Relaxed structures from a DFT study of CH3C(CH)C(CH2)CH3 adsorbed on Ru(10-11)

They can include metastable forms and reference structures, such as a clean host or a free molecule. Learned potentials proposed many of the starting structures, and made any amorphous part.

A slab (C6H9Ru56), relaxed in rev-vdW-DF2 with the first 28 atoms held:
71
Lattice="9.7555 0 0 -4.8777 9.4871 0 0 0 25" pbc="T T F"
Ru 3.493 0 6
Ru 8.371 1.355 6
Ru 3.493 2.711 6
Ru -1.385 4.066 6
Ru 3.493 5.421 6
Ru -1.385 6.777 6
Ru 3.493 8.132 6
Ru 0.866 0 6.343
Ru 5.743 1.355 6.343
Ru 0.866 2.711 6.343
Ru 5.744 4.066 6.343
Ru 0.866 5.421 6.343
Ru 5.744 6.777 6.343
Ru 0.866 8.132 6.343
Ru 7.241 0 8.058
Ru 2.363 1.355 8.058
Ru 7.241 2.711 8.058
Ru 2.363 4.066 8.058
Ru -2.515 5.421 8.058
Ru 2.363 6.777 8.058
Ru -2.515 8.132 8.058
Ru 4.614 0 8.401
Ru -0.264 1.355 8.401
Ru 4.614 2.711 8.401
Ru -0.264 4.066 8.401
Ru 4.614 5.421 8.401
Ru -0.264 6.777 8.401
Ru 4.614 8.132 8.401
Ru 6.102 1.367 10.143
Ru 6.1 4.071 10.148
Ru 1.224 5.437 10.141
Ru 6.095 6.778 10.148
Ru 1.232 2.723 10.164
Ru 1.208 8.139 10.155
Ru -3.66 9.478 10.156
Ru 8.351 0.01 10.479
Ru 3.478 1.333 10.463
Ru -1.364 2.726 10.496
Ru 3.467 4.088 10.473
Ru -1.388 5.422 10.502
Ru 3.47 6.782 10.488
Ru -1.404 8.128 10.506
Ru 5.005 0.012 12.142
Ru 4.995 2.711 12.129
Ru 5.001 5.421 12.142
Ru 4.989 8.097 12.138
Ru 0.142 1.349 12.158
Ru 0.122 4.074 12.245
Ru 0.12 6.821 12.166
Ru 7.205 1.363 12.411
Ru 7.192 4.058 12.417
Ru 2.389 5.466 12.447
Ru -2.556 6.765 12.423
Ru 2.351 8.184 12.416
Ru 2.413 2.712 12.494
Ru -2.515 9.437 12.471
C 1.295 1.446 13.835
C 0.823 5.12 14.116
H 1.755 0.551 14.374
C 0.41 3.741 14.351
H 1.927 5.313 14.363
C 1.509 2.72 14.475
H 0.212 5.923 14.557
H -1.642 4.201 14.934
H -1.209 2.464 15.016
C -0.834 3.486 15.176
H 3.232 2.074 15.621
C 2.44 2.834 15.665
H 2.922 3.821 15.709
H -0.604 3.606 16.253
H 1.872 2.696 16.604

A slab (C6H9Ru56), relaxed in rev-vdW-DF2 with the first 28 atoms held:
71
Lattice="9.7555 0 0 -4.8777 9.4871 0 0 0 25" pbc="T T F"
Ru 3.493 0 6
Ru 8.371 1.355 6
Ru 3.493 2.711 6
Ru -1.385 4.066 6
Ru 3.493 5.421 6
Ru -1.385 6.777 6
Ru 3.493 8.132 6
Ru 0.866 0 6.343
Ru 5.743 1.355 6.343
Ru 0.866 2.711 6.343
Ru 5.744 4.066 6.343
Ru 0.866 5.421 6.343
Ru 5.744 6.777 6.343
Ru 0.866 8.132 6.343
Ru 7.241 0 8.058
Ru 2.363 1.355 8.058
Ru 7.241 2.711 8.058
Ru 2.363 4.066 8.058
Ru -2.515 5.421 8.058
Ru 2.363 6.777 8.058
Ru -2.515 8.132 8.058
Ru 4.614 0 8.401
Ru -0.264 1.355 8.401
Ru 4.614 2.711 8.401
Ru -0.264 4.066 8.401
Ru 4.614 5.421 8.401
Ru -0.264 6.777 8.401
Ru 4.614 8.132 8.401
Ru 6.117 1.352 10.112
Ru 1.21 2.721 10.141
Ru 1.227 5.426 10.123
Ru 1.218 8.143 10.149
Ru 1.219 0.008 10.155
Ru 6.109 4.064 10.175
Ru 6.111 6.788 10.156
Ru 8.353 0.005 10.489
Ru 3.475 1.373 10.494
Ru 8.348 2.716 10.485
Ru 3.475 4.074 10.472
Ru -1.404 5.44 10.46
Ru 3.49 6.772 10.493
Ru -1.409 8.145 10.495
Ru 0.138 1.373 12.149
Ru 0.121 4.074 12.132
Ru 0.159 6.787 12.124
Ru 5.003 8.16 12.146
Ru 0.129 9.484 12.143
Ru 4.983 2.716 12.19
Ru 4.988 5.426 12.196
Ru 2.342 0.003 12.429
Ru 7.204 1.344 12.412
Ru 2.309 5.444 12.432
Ru 2.343 8.151 12.423
Ru 2.343 2.707 12.48
Ru 7.284 4.067 12.546
Ru -2.496 6.827 12.465
C 4.156 3.984 13.581
H 3.07 3.977 13.994
C 5.049 4.851 14.321
C -2.247 5.364 14.308
H -2.59 6.453 14.397
C 6.465 4.382 14.508
H -1.284 5.234 14.807
H 3.482 6.112 15.139
H 6.039 2.381 15.224
C 4.514 5.805 15.368
H 5.125 6.718 15.428
H 7.732 2.899 15.471
C 6.685 3.236 15.475
H 4.529 5.324 16.363
H 6.436 3.559 16.504

A slab (C6H9Ru56), relaxed in rev-vdW-DF2 with the first 28 atoms held:
71
Lattice="9.7555 0 0 -4.8777 9.4871 0 0 0 25" pbc="T T F"
Ru 3.493 0 6
Ru 8.371 1.355 6
Ru 3.493 2.711 6
Ru -1.385 4.066 6
Ru 3.493 5.421 6
Ru -1.385 6.777 6
Ru 3.493 8.132 6
Ru 0.866 0 6.343
Ru 5.743 1.355 6.343
Ru 0.866 2.711 6.343
Ru 5.744 4.066 6.343
Ru 0.866 5.421 6.343
Ru 5.744 6.777 6.343
Ru 0.866 8.132 6.343
Ru 7.241 0 8.058
Ru 2.363 1.355 8.058
Ru 7.241 2.711 8.058
Ru 2.363 4.066 8.058
Ru -2.515 5.421 8.058
Ru 2.363 6.777 8.058
Ru -2.515 8.132 8.058
Ru 4.614 0 8.401
Ru -0.264 1.355 8.401
Ru 4.614 2.711 8.401
Ru -0.264 4.066 8.401
Ru 4.614 5.421 8.401
Ru -0.264 6.777 8.401
Ru 4.614 8.132 8.401
Ru 1.21 0.01 10.149
Ru 6.104 1.359 10.136
Ru 6.095 4.072 10.142
Ru 1.213 5.43 10.122
Ru 1.215 8.132 10.147
Ru 1.228 2.721 10.155
Ru 6.109 6.783 10.157
Ru 8.353 0.002 10.489
Ru 3.483 1.372 10.489
Ru 8.344 2.71 10.48
Ru 3.479 4.085 10.512
Ru -1.4 5.419 10.494
Ru 3.485 6.773 10.488
Ru -1.412 8.143 10.489
Ru 5.017 0.002 12.143
Ru 0.122 1.359 12.14
Ru 0.11 4.071 12.131
Ru 0.169 6.768 12.138
Ru 5.02 8.152 12.14
Ru 5.004 2.726 12.2
Ru 5.016 5.468 12.187
Ru 2.345 0.018 12.421
Ru 7.24 1.316 12.415
Ru -2.479 6.848 12.431
Ru 2.344 8.142 12.422
Ru 2.34 2.68 12.454
Ru 7.29 4.077 12.463
Ru 2.349 5.414 12.566
C 5.458 4 13.726
H 6.522 3.835 14.209
H 2.992 3.04 14.326
C 2.449 4.043 14.298
C 4.793 5.079 14.417
C 3.331 5.175 14.553
H 1.529 4.022 14.89
H 6.695 5.862 15.096
H 3.175 7.238 15.248
C 5.626 5.939 15.349
H 5.345 6.999 15.293
H 1.691 6.28 15.431
C 2.786 6.237 15.49
H 5.494 5.609 16.395
H 3.065 6.01 16.535

A slab (C6H9Ru56), relaxed in rev-vdW-DF2 with the first 28 atoms held:
71
Lattice="9.7555 0 0 -4.8777 9.4871 0 0 0 25" pbc="T T F"
Ru 3.493 0 6
Ru 8.371 1.355 6
Ru 3.493 2.711 6
Ru -1.385 4.066 6
Ru 3.493 5.421 6
Ru -1.385 6.777 6
Ru 3.493 8.132 6
Ru 0.866 0 6.343
Ru 5.743 1.355 6.343
Ru 0.866 2.711 6.343
Ru 5.744 4.066 6.343
Ru 0.866 5.421 6.343
Ru 5.744 6.777 6.343
Ru 0.866 8.132 6.343
Ru 7.241 0 8.058
Ru 2.363 1.355 8.058
Ru 7.241 2.711 8.058
Ru 2.363 4.066 8.058
Ru -2.515 5.421 8.058
Ru 2.363 6.777 8.058
Ru -2.515 8.132 8.058
Ru 4.614 0 8.401
Ru -0.264 1.355 8.401
Ru 4.614 2.711 8.401
Ru -0.264 4.066 8.401
Ru 4.614 5.421 8.401
Ru -0.264 6.777 8.401
Ru 4.614 8.132 8.401
Ru 1.214 0.007 10.149
Ru 1.222 2.72 10.144
Ru 6.099 4.075 10.127
Ru 1.236 5.431 10.143
Ru 6.086 1.369 10.174
Ru 6.105 6.786 10.165
Ru 1.202 8.134 10.156
Ru 8.349 0.01 10.489
Ru 3.475 1.36 10.5
Ru 8.347 2.713 10.488
Ru 3.5 4.065 10.491
Ru -1.413 5.416 10.483
Ru 3.485 6.785 10.475
Ru -1.409 8.131 10.501
Ru 0.122 1.375 12.147
Ru 0.153 4.071 12.134
Ru 0.133 6.771 12.143
Ru 5.012 2.703 12.197
Ru 4.996 5.399 12.151
Ru 4.985 8.157 12.155
Ru 0.127 9.477 12.154
Ru 2.334 0.044 12.416
Ru 7.246 1.301 12.435
Ru 2.325 2.717 12.418
Ru 2.336 5.434 12.415
Ru 2.339 8.125 12.424
Ru 7.313 4.053 12.48
Ru -2.501 6.848 12.523
C 5.591 4.287 13.755
H 4.955 3.4 14.121
C -3.273 7.044 14.546
C 6.747 4.524 14.577
H 5.395 6.92 14.613
C -2.441 5.879 14.663
H -0.364 5.312 15.017
H -2.895 7.958 15.014
H -0.709 7.044 15.219
H 6.727 2.52 15.381
C -1.114 6.034 15.372
H -1.499 3.384 15.649
C 7.165 3.502 15.611
H -1.251 5.884 16.459
H 6.825 3.814 16.615

A slab (C6H9Ru56), relaxed in rev-vdW-DF2 with the first 28 atoms held:
71
Lattice="9.7555 0 0 -4.8777 9.4871 0 0 0 25" pbc="T T F"
Ru 3.493 0 6
Ru 8.371 1.355 6
Ru 3.493 2.711 6
Ru -1.385 4.066 6
Ru 3.493 5.421 6
Ru -1.385 6.777 6
Ru 3.493 8.132 6
Ru 0.866 0 6.343
Ru 5.743 1.355 6.343
Ru 0.866 2.711 6.343
Ru 5.744 4.066 6.343
Ru 0.866 5.421 6.343
Ru 5.744 6.777 6.343
Ru 0.866 8.132 6.343
Ru 7.241 0 8.058
Ru 2.363 1.355 8.058
Ru 7.241 2.711 8.058
Ru 2.363 4.066 8.058
Ru -2.515 5.421 8.058
Ru 2.363 6.777 8.058
Ru -2.515 8.132 8.058
Ru 4.614 0 8.401
Ru -0.264 1.355 8.401
Ru 4.614 2.711 8.401
Ru -0.264 4.066 8.401
Ru 4.614 5.421 8.401
Ru -0.264 6.777 8.401
Ru 4.614 8.132 8.401
Ru 6.099 1.355 10.146
Ru 1.227 5.425 10.132
Ru 1.218 8.136 10.147
Ru 1.209 0.007 10.15
Ru 1.228 2.718 10.152
Ru 6.108 4.082 10.162
Ru 6.115 6.778 10.158
Ru 8.351 0.006 10.491
Ru 3.475 1.361 10.478
Ru 8.347 2.712 10.479
Ru 3.481 4.078 10.496
Ru -1.388 5.436 10.467
Ru 3.486 6.771 10.485
Ru -1.408 8.138 10.497
Ru 0.125 1.365 12.144
Ru 0.087 4.072 12.128
Ru 0.158 6.771 12.139
Ru 5.016 8.154 12.139
Ru 5.016 2.731 12.16
Ru 5.022 5.452 12.191
Ru 0.131 9.474 12.152
Ru 2.344 0.018 12.419
Ru 7.24 1.302 12.42
Ru -2.486 6.831 12.439
Ru 2.344 8.134 12.419
Ru 2.349 2.688 12.457
Ru 7.263 4.025 12.481
Ru 2.336 5.414 12.502
C 5.751 3.56 13.892
H 3.161 3.07 14.25
C 2.729 4.129 14.234
C 5.205 4.882 14.297
C 3.766 5.146 14.42
H 6.127 2.905 14.705
H 1.876 4.213 14.915
H -2.582 5.507 14.968
H 3.851 7.25 15.02
C 6.117 5.675 15.231
H 2.265 6.484 15.249
H 5.926 6.757 15.209
C 3.349 6.314 15.302
H 5.98 5.33 16.274
H 3.606 6.095 16.355
